Relaxed structures: In0.125Ga0.875Sb/AlAs0.375Sb0.625 on GaSb(001)

Each layer is strained to the substrate's lattice, and an alloy is one quasirandom cell.

A superlattice of the two layers (Al24As11Ga20In4Sb37), relaxed in r2SCAN:
96
Lattice="8.6394 0 0 0 8.6394 0 0 0 36.1609" pbc="T T T"
In 0.052 0.077 0.726
Ga 0.056 4.256 0.725
Ga 4.265 4.325 0.687
Ga 4.257 8.635 0.687
Sb 6.473 4.383 2.17
Sb 6.377 8.558 2.247
Sb 2.17 4.302 2.325
Sb 2.253 0.014 2.406
Ga 6.464 6.452 3.826
Ga 2.197 2.178 3.914
In 6.445 2.172 3.856
Ga 2.173 6.458 3.878
Sb 4.33 6.461 5.417
Sb 8.628 6.476 5.395
Sb 0.073 2.156 5.477
Sb 4.248 2.165 5.539
Ga 0.01 4.334 6.981
Ga 4.31 4.342 6.995
Ga 0.01 8.619 6.985
Ga 4.31 8.606 7
Sb 2.171 4.336 8.525
Sb 6.468 4.322 8.503
Sb 2.158 8.62 8.549
Sb 6.481 8.634 8.526
Ga 2.178 2.174 10.066
Ga 6.461 2.175 10.053
Ga 2.177 6.464 10.073
Ga 6.459 6.463 10.055
Sb 0 6.399 11.542
Sb 4.329 2.158 11.645
Sb 8.631 2.242 11.565
Sb 4.315 6.479 11.629
Ga 0.004 4.338 13.17
Ga 4.321 4.33 13.184
In 0 8.624 13.188
Ga 4.317 8.627 13.192
Sb 2.158 4.322 14.724
Sb 6.487 4.401 14.716
Sb 2.244 -0.001 14.816
Sb 6.392 8.548 14.811
Ga 2.17 2.184 16.294
Ga 2.183 6.456 16.301
In 6.484 2.181 16.402
Ga 6.46 6.45 16.402
Sb 0.054 6.474 17.884
Sb 4.27 6.453 17.924
Sb 0.147 2.162 17.976
Sb 4.186 2.182 17.962
Al 4.18 0.001 19.461
Al 0.153 4.342 19.496
Al 4.18 4.314 19.507
Al 0.152 8.614 19.487
Sb 6.471 0.013 20.863
Sb 6.479 4.307 20.881
As 2.172 4.326 20.975
As 2.181 8.631 20.955
Al 2.172 2.156 22.313
Al 2.243 6.483 22.291
Al 6.48 2.156 22.432
Al 6.377 6.484 22.383
As 0.028 2.158 23.701
As 4.299 2.159 23.7
As 4.29 6.481 23.73
Sb 0.012 6.482 23.782
Al 4.309 0.012 25.048
Al 4.309 4.308 25.049
Al 0.008 0.142 25.166
Al 0.009 4.179 25.166
Sb 2.196 0.045 26.651
Sb 6.442 0.045 26.665
Sb 2.197 4.276 26.656
Sb 6.442 4.277 26.67
Al 2.163 6.484 28.128
Al 6.481 6.484 28.182
Al 2.278 2.157 28.252
Al 6.349 2.158 28.299
Sb 0.025 2.16 29.71
As 4.281 2.151 29.711
Sb 0.037 6.485 29.721
Sb 4.289 6.491 29.707
Al 4.214 4.201 31.121
Al 4.219 0.122 31.166
Al 0.121 0.013 31.28
Al 0.12 4.313 31.27
As 2.229 4.282 32.618
Sb 6.426 4.287 32.617
As 2.211 0.048 32.657
Sb 6.45 0.044 32.664
Al 2.299 6.469 33.906
Al 2.192 2.185 34.048
Al 6.313 6.467 34.111
Al 6.461 2.188 34.229
Sb 0.05 6.393 35.336
As 0.049 2.264 35.404
As 4.277 2.163 35.5
As 4.238 6.479 35.473
